Relaxed structures from a DFT study of these cases:
- an O vacancy with added S near the interface of amorphous Al2O3 on bixbyite In2O3(001)
- an O vacancy near the interface of amorphous Al2O3 on bixbyite In2O3(001)

They can include metastable forms and reference structures, such as a clean host or a free molecule. Learned potentials proposed many of the starting structures, and made any amorphous part.

A periodic cell (Al44In48O137S, charge +1, net moment 1 μB), relaxed in HSE06:
230
Lattice="10.1571 0 0 0 10.1571 0 0 0 26.5713" pbc="T T T"
O 9.655 3.187 0.003
O 6.676 4.081 0.104
O 2.104 4.512 0.145
O 3.881 9.338 0.344
In 0.191 4.919 1.001
In 2.62 7.72 0.995
In 0.208 9.788 1.075
In 7.952 2.689 1.176
In 2.756 2.766 1.179
In 5.317 5.394 1.178
In 7.631 7.704 1.178
In 5.251 0.482 1.306
O 9.317 1.209 2.084
O 1.207 6.391 2.12
O 6.331 9.058 2.13
O 4.254 3.974 2.196
O 3.997 6.731 2.302
O 1.707 9.126 2.416
O 3.662 1.297 2.55
O 8.818 4.132 2.482
O 6.766 6.284 2.494
O 9.086 8.632 2.473
O 6.517 1.693 2.595
O 1.411 3.606 2.597
In 7.843 0.099 3.339
In 2.683 5.199 3.303
In 10.023 2.672 3.675
In 0.491 7.721 3.656
In 5.525 7.711 3.658
In 4.938 2.645 3.756
In 2.67 0.127 3.995
In 7.808 5.198 4.035
O 4.017 8.694 4.724
O 8.774 1.262 4.845
O 1.372 1.692 4.813
O 6.465 3.652 4.805
O 1.744 6.328 4.847
O 9.114 6.779 4.783
O 6.796 9.159 4.833
O 3.681 4.106 4.88
O 9.228 4.012 5.241
O 6.338 6.408 5.211
O 1.268 9.091 5.194
O 4.116 1.309 5.262
In 0.172 0.483 6.211
In 2.711 2.684 6.22
In 7.799 2.681 6.215
In 5.242 4.877 6.226
In 0.171 5.561 6.207
In 2.69 7.753 6.194
In 7.766 7.756 6.194
In 5.245 9.945 6.192
O 9.189 9.107 7.134
O 6.356 1.348 7.161
O 1.291 4.03 7.185
O 4.115 6.42 7.167
O 6.819 4.108 7.541
O 8.746 6.343 7.527
O 3.659 9.189 7.509
O 1.733 1.271 7.557
O 9.137 1.717 7.619
O 1.351 6.791 7.604
O 6.423 8.737 7.597
O 4.05 3.652 7.651
In 7.762 0.163 8.37
In 2.7 5.233 8.406
In 0.511 2.701 8.745
In 4.874 7.786 8.721
In 9.966 7.772 8.714
In 5.599 2.698 8.765
In 2.698 0.162 9.077
In 7.791 5.231 9.075
O 6.423 6.809 9.799
O 1.344 8.755 9.805
O 6.82 1.287 9.929
O 4.036 1.737 9.916
O 9.135 3.658 9.87
O 3.647 6.382 9.928
O 8.733 9.205 9.873
O 1.72 4.141 9.959
O 1.271 1.373 10.316
O 6.391 4.061 10.294
O 9.212 6.428 10.291
O 4.105 9.155 10.277
In 2.69 7.817 11.247
In 7.729 7.789 11.213
In 0.111 10.003 11.218
In 5.213 0.536 11.293
In 2.69 2.715 11.309
In 7.809 2.72 11.286
In 0.153 4.891 11.293
In 5.261 5.609 11.252
O 4.145 4.06 12.157
O 6.298 9.143 12.193
O 9.228 1.386 12.383
O 1.236 6.449 12.351
O 9.075 8.765 12.541
O 1.664 9.204 12.504
O 6.435 1.806 12.63
O 6.833 6.367 12.569
O 4.048 6.885 12.644
O 1.377 3.679 12.734
O 8.778 4.133 12.656
O 3.608 1.355 12.819
In 7.734 0.14 13.375
In 2.737 5.313 13.395
In 4.939 2.794 13.805
In 5.606 7.728 13.85
In 0.333 7.774 13.75
In 10.027 2.803 13.956
In 2.353 0.182 14.092
In 7.906 5.33 14.166
O 3.842 4.292 14.808
O 7.011 9.009 14.818
O 8.915 7.01 14.902
O 6.731 3.606 15.068
O 0.759 9.258 15.103
O 8.682 1.234 15.195
O 5.703 1.34 15.241
O 1.219 1.634 15.197
O 6.148 6.165 15.215
O 2.106 6.3 15.279
O 9.39 4.228 15.381
S 3.796 8.845 15.401
Al 7.219 2.042 15.795
Al 7.99 8.135 15.936
Al 10.051 0.29 16.106
Al 6.02 4.769 16.232
Al 3.124 4.965 16.301
Al 4.664 0.515 16.355
O 1.634 4.003 16.546
Al 0.069 4.845 16.793
Al 1.828 7.237 16.779
O 3.545 1.712 16.936
Al 1.855 2.246 16.897
O 9.094 9.115 16.95
O 4.647 4.193 17.158
O 0.2 6.562 17.286
O 6.992 7.665 17.323
O 7.457 4.925 17.371
O 0.567 1.149 17.568
O 7.331 2.126 17.568
O 3.063 6.221 17.636
O 5.678 10.063 17.599
O 1.473 8.603 17.894
Al 9.861 8.163 18.314
Al 7.992 3.554 18.42
O 9.744 4.037 18.414
Al 7.431 6.359 18.375
Al 4.048 3.106 18.465
Al 5.861 8.479 18.48
O 2.276 2.887 18.669
Al 6.568 0.899 18.774
O 4.186 8.225 18.968
O 5.923 6.493 19.237
Al 0.73 0.776 19.309
Al 3.826 6.386 19.301
Al 2.565 8.771 19.264
O 5.019 1.853 19.439
O 8.74 6.986 19.417
Al 0.992 3.654 19.564
O 6.863 9.42 19.587
O 9.774 9.53 19.63
O 6.916 3.938 19.73
O 4.176 4.52 19.678
O 2.42 0.291 19.765
O 7.708 1.458 20.085
O 2.134 7.287 20.092
O 0.201 2.205 20.254
Al 5.861 5.247 20.581
O 1.776 4.752 20.702
Al 8.251 9.855 20.663
Al 3.91 1.019 20.778
Al 6.44 2.572 20.914
O 4.325 6.328 21.173
Al 8.443 6.803 21.217
Al 1.492 6.358 21.432
Al 3.566 4.205 21.455
O 3.047 2.408 21.552
O 5.521 1.195 21.745
Al 9.235 2.281 21.666
O 7.162 5.749 21.732
O 5.391 3.924 21.791
O 7.881 8.401 21.8
O 3.7 9.484 21.77
O 9.936 6.159 21.945
O 9.13 0.539 22.07
O 7.725 3.007 22.097
Al 3.954 7.727 22.16
O 0.162 3.375 22.627
O 2.318 7.306 22.731
Al 1.867 2.79 22.927
O 1.46 0.906 23
Al 6.807 4.221 23.088
O 2.812 4.426 23.087
Al 2.914 10.116 23.207
Al 6.97 8.325 23.336
Al 10.128 0.037 23.428
Al 9.869 4.973 23.368
Al 5.697 1.151 23.471
O 5.225 7.805 23.455
O 0.067 8.525 23.963
O 6.888 10.017 24.012
O 6.173 2.685 24.148
O 8.309 4.716 24.121
O 4.098 0.846 24.157
O 5.906 5.315 24.277
O 0.845 5.804 24.482
O 7.864 7.338 24.465
Al 1.72 7.578 24.478
O 2.534 9.206 24.622
O 1.71 2.979 24.699
O 9.475 1.012 24.82
Al 4.912 6.658 24.847
Al 2.449 4.755 24.927
O 3.186 6.621 25.228
Al 7.421 5.712 25.346
Al 7.893 0.374 25.4
Al 9.398 7.749 25.399
Al 0.491 2.151 25.61
O 4.29 4.325 25.596
Al 3.225 0.344 25.756
Al 5.551 2.964 25.753
O 6.013 6.784 26.303
O 0.885 7.983 26.298
O 8.577 9.155 26.333
O 6.867 1.337 26.431
O 4.267 1.855 26.493
O 8.787 6.317 26.539
O 1.603 1.044 26.555
